Relaxed structures: Im-3m Fe(110) on R3m NiS(11-20)

6 cells of Fe(110) on 2 of NiS(11-20), with [001] along [1-10-1]; the film is strained by +1.9% and −3.3% in the plane and +0.7% along its normal. The learned potential PET-MAD placed the film on the substrate, for up to three pairs of terminations. DFT then relaxed up to 6 Å on each side of the interface, with the rest of the substrate held and the rest of the film rigid, and the same atoms of each slab alone.

The slab of R3m NiS(11-20) alone (18 Ni and 18 S atoms), relaxed in r2SCAN+rVV10:
36
Lattice="-1.0392 5.4683 0 -6.2352 0 0 0 0 26.88" pbc="T T F"
S -6.178 0.907 6.977
S -3.061 0.907 6.977
Ni -5.696 4.934 7.738
Ni -2.579 4.934 7.738
Ni -4.541 1.765 8.362
Ni -1.423 1.765 8.362
S -4.158 3.82 8.688
S -1.04 3.82 8.688
S -4.671 0.944 10.376
S -1.554 0.944 10.376
Ni -4.19 4.749 10.711
Ni -1.073 4.749 10.711
Ni -6.239 1.44 11.944
Ni -3.121 1.44 11.944
S -5.789 3.628 11.944
S -2.671 3.628 11.944
Ni -4.16 4.748 13.19
Ni -1.043 4.748 13.19
S -4.75 0.92 13.537
S -1.632 0.92 13.537
S -6.815 3.646 15.086
S -3.697 3.645 15.086
Ni -5.218 1.997 15.427
Ni -2.101 1.998 15.425
Ni -5.145 4.151 16.634
Ni -2.028 4.151 16.634
S -3.84 0.874 16.72
S -0.722 0.874 16.713
Ni -5.377 1.926 17.899
Ni -2.255 1.928 17.898
S -6.606 3.776 18.322
S -3.486 3.778 18.325
Ni -4.98 5.344 18.985
Ni -1.861 5.34 18.989
S -5.472 1.024 19.927
S -2.354 1.025 19.925

The strained slab of Im-3m Fe(110) alone (36 Fe atoms), relaxed in r2SCAN+rVV10:
36
Lattice="-1.0392 5.4683 0 -6.2352 0 0 0 0 24" pbc="T T F"
Fe -4.103 0.283 6.923
Fe -6.355 1.194 6.923
Fe -2.371 2.105 6.923
Fe -4.623 3.017 6.923
Fe -6.874 3.928 6.923
Fe -2.891 4.84 6.923
Fe -2.111 0.738 8.939
Fe -4.363 1.65 8.939
Fe -6.615 2.561 8.939
Fe -2.631 3.473 8.939
Fe -4.883 4.384 8.939
Fe -7.134 5.295 8.939
Fe -4.103 0.283 10.979
Fe -6.355 1.194 10.979
Fe -2.371 2.105 10.979
Fe -4.623 3.017 10.979
Fe -6.874 3.928 10.979
Fe -2.891 4.84 10.979
Fe -2.111 0.738 13.017
Fe -4.363 1.65 13.017
Fe -6.615 2.561 13.017
Fe -2.631 3.473 13.017
Fe -4.883 4.384 13.017
Fe -7.134 5.295 13.017
Fe -4.103 0.283 15.05
Fe -6.355 1.194 15.05
Fe -2.371 2.105 15.05
Fe -4.623 3.017 15.05
Fe -6.874 3.928 15.05
Fe -2.891 4.84 15.05
Fe -2.111 0.738 17.084
Fe -4.363 1.65 17.084
Fe -6.615 2.561 17.084
Fe -2.631 3.473 17.084
Fe -4.883 4.384 17.084
Fe -7.134 5.295 17.084

The interface (36 Fe, 18 Ni and 18 S atoms), relaxed in r2SCAN+rVV10:
72
Lattice="-1.0392 5.4683 0 -6.2352 0 0 0 0 38.4" pbc="T T F"
S -5.127 0.676 6.805
S -2.009 0.676 6.805
Ni -4.642 4.707 7.438
Ni -1.525 4.707 7.438
S -6.217 3.534 8.359
S -3.1 3.534 8.359
Ni -6.356 1.38 8.561
Ni -3.238 1.38 8.561
Ni -4.148 4.801 9.903
Ni -1.03 4.801 9.903
S -4.776 0.946 10.124
S -1.658 0.946 10.124
S -6.828 3.654 11.707
S -3.71 3.654 11.707
Ni -5.199 2.014 12.054
Ni -2.082 2.014 12.054
S -3.71 0.894 13.301
S -0.593 0.894 13.301
Ni -5.199 4.174 13.301
Ni -2.082 4.174 13.301
Ni -5.199 2.014 14.547
Ni -2.082 2.014 14.547
S -3.69 3.649 14.933
S -6.829 3.667 14.878
S -4.696 0.918 16.447
S -1.618 0.922 16.461
Ni -1.071 4.805 16.731
Ni -4.109 4.755 16.855
S -5.87 3.605 17.833
Ni -6.175 1.452 17.966
Ni -3.039 1.453 18.09
S -2.822 3.704 18.421
Ni -0.995 4.668 19.28
Ni -4.599 4.494 19.357
S -4.603 0.934 19.661
S -1.341 1.497 19.74
Fe -2.894 1.201 21.441
Fe -5.113 2.235 21.436
Fe -1.132 3.081 21.375
Fe -3.373 3.967 21.418
Fe -0.618 0.295 21.484
Fe -5.653 4.875 21.504
Fe -4.857 0.79 23.495
Fe -0.872 1.701 23.468
Fe -3.119 2.603 23.476
Fe -5.368 3.514 23.488
Fe -1.387 4.414 23.47
Fe -3.642 5.331 23.489
Fe -0.603 0.325 25.51
Fe -2.856 1.238 25.519
Fe -5.104 2.149 25.517
Fe -1.124 3.058 25.514
Fe -3.368 3.97 25.519
Fe -5.626 4.881 25.521
Fe -4.844 0.78 27.558
Fe -0.86 1.692 27.558
Fe -3.112 2.603 27.558
Fe -5.363 3.514 27.558
Fe -1.38 4.426 27.558
Fe -3.631 5.337 27.558
Fe -0.6 0.325 29.592
Fe -2.852 1.236 29.592
Fe -5.104 2.147 29.592
Fe -1.12 3.059 29.592
Fe -3.371 3.97 29.592
Fe -5.623 4.881 29.592
Fe -4.844 0.78 31.625
Fe -0.86 1.692 31.625
Fe -3.112 2.603 31.625
Fe -5.363 3.514 31.625
Fe -1.38 4.426 31.625
Fe -3.631 5.337 31.625

The interface (36 Fe, 18 Ni and 18 S atoms), relaxed in r2SCAN+rVV10:
72
Lattice="-1.0392 5.4683 0 -6.2352 0 0 0 0 38.4" pbc="T T F"
S -4.47 3.626 6.863
S -1.353 3.626 6.863
Ni -6.057 2.309 7.516
Ni -2.939 2.309 7.516
S -4.542 0.957 8.416
S -1.425 0.957 8.416
Ni -4.292 4.643 8.832
Ni -1.174 4.643 8.832
Ni -6.175 1.426 10.08
Ni -3.057 1.426 10.08
S -5.87 3.626 10.115
S -2.753 3.626 10.115
Ni -4.197 4.761 11.327
Ni -1.079 4.761 11.327
S -4.75 0.92 11.676
S -1.632 0.92 11.676
S -6.828 3.654 13.225
S -3.71 3.654 13.225
Ni -5.199 2.014 13.572
Ni -2.082 2.014 13.572
S -3.72 0.893 14.809
S -0.615 0.891 14.848
Ni -5.197 4.163 14.83
Ni -2.057 4.185 14.84
Ni -5.204 1.984 16.05
Ni -2.136 2.049 16.04
S -3.691 3.716 16.408
S -6.757 3.565 16.469
S -4.916 0.811 17.927
S -2.006 1.27 18.079
Ni -4.19 4.908 18.303
Ni -6.731 4.349 18.52
Ni -3.616 2.056 19.275
Ni -0.299 1.066 19.425
S -2.452 4.12 19.547
S -5.548 3.054 19.811
Fe -3.017 0.722 21.365
Fe -1.31 2.529 21.365
Fe -5.258 1.608 21.532
Fe -3.567 3.452 21.451
Fe -5.814 4.456 21.511
Fe -1.818 5.275 21.455
Fe -5.026 0.283 23.511
Fe -1.042 1.203 23.455
Fe -3.292 2.101 23.477
Fe -5.541 3.028 23.511
Fe -1.564 3.914 23.471
Fe -3.807 4.854 23.474
Fe -3.036 0.747 25.518
Fe -5.29 1.657 25.53
Fe -1.307 2.565 25.515
Fe -3.556 3.481 25.518
Fe -5.809 4.391 25.529
Fe -1.826 5.303 25.512
Fe -5.032 0.291 27.563
Fe -1.048 1.202 27.563
Fe -3.3 2.114 27.563
Fe -5.552 3.025 27.563
Fe -1.568 3.936 27.563
Fe -3.82 4.848 27.563
Fe -3.04 0.747 29.597
Fe -5.292 1.658 29.597
Fe -1.308 2.569 29.597
Fe -3.56 3.481 29.597
Fe -5.811 4.392 29.597
Fe -1.828 5.303 29.597
Fe -5.032 0.291 31.631
Fe -1.048 1.202 31.631
Fe -3.3 2.114 31.631
Fe -5.552 3.025 31.631
Fe -1.568 3.936 31.631
Fe -3.82 4.848 31.631

The slab of R3m NiS(11-20) alone (18 Ni and 18 S atoms), relaxed in r2SCAN+rVV10:
36
Lattice="-1.0392 5.4683 0 -6.2352 0 0 0 0 26.88" pbc="T T F"
S -4.47 3.626 6.914
S -1.353 3.626 6.914
Ni -6.057 2.309 7.566
Ni -2.939 2.309 7.566
S -4.542 0.957 8.467
S -1.425 0.957 8.467
Ni -4.292 4.643 8.882
Ni -1.174 4.643 8.882
Ni -6.175 1.426 10.13
Ni -3.057 1.426 10.13
S -5.87 3.626 10.165
S -2.753 3.626 10.165
Ni -4.197 4.761 11.377
Ni -1.079 4.761 11.377
S -4.75 0.92 11.727
S -1.632 0.92 11.727
S -6.828 3.654 13.275
S -3.71 3.654 13.275
Ni -5.199 2.014 13.622
Ni -2.082 2.014 13.622
S -3.744 0.898 14.881
S -0.625 0.899 14.903
Ni -5.171 4.182 14.862
Ni -2.048 4.187 14.893
Ni -5.241 2.02 16.105
Ni -2.131 2.033 16.099
S -6.711 3.687 16.447
S -3.642 3.663 16.448
S -2.099 1.042 18.084
S -5.187 1.093 18.16
Ni -6.389 4.46 18.465
Ni -3.781 4.486 18.491
Ni -3.541 2.181 19.125
Ni -0.564 2.183 19.089
S -2.012 3.854 19.619
S -5.133 3.462 19.976

The slab of R3m NiS(11-20) alone (18 Ni and 18 S atoms), relaxed in r2SCAN+rVV10:
36
Lattice="-1.0392 5.4683 0 -6.2352 0 0 0 0 26.88" pbc="T T F"
S -5.127 0.676 6.926
S -2.009 0.676 6.926
Ni -4.642 4.707 7.559
Ni -1.525 4.707 7.559
S -6.217 3.534 8.48
S -3.1 3.534 8.48
Ni -6.356 1.38 8.682
Ni -3.238 1.38 8.682
Ni -4.148 4.801 10.024
Ni -1.03 4.801 10.024
S -4.776 0.946 10.245
S -1.658 0.946 10.245
S -6.828 3.654 11.828
S -3.71 3.654 11.828
Ni -5.199 2.014 12.175
Ni -2.082 2.014 12.175
S -3.71 0.894 13.422
S -0.593 0.894 13.422
Ni -5.199 4.174 13.422
Ni -2.082 4.174 13.422
Ni -5.199 2.014 14.668
Ni -2.082 2.014 14.668
S -6.832 3.651 15.015
S -3.714 3.651 15.015
S -4.795 0.926 16.583
S -1.678 0.926 16.583
Ni -4.226 4.795 16.839
Ni -1.109 4.795 16.839
Ni -6.391 1.389 18.13
Ni -3.273 1.389 18.13
S -6.235 3.558 18.373
S -3.118 3.558 18.373
Ni -4.658 4.736 19.325
Ni -1.541 4.736 19.325
S -5.149 0.726 19.904
S -2.032 0.726 19.904
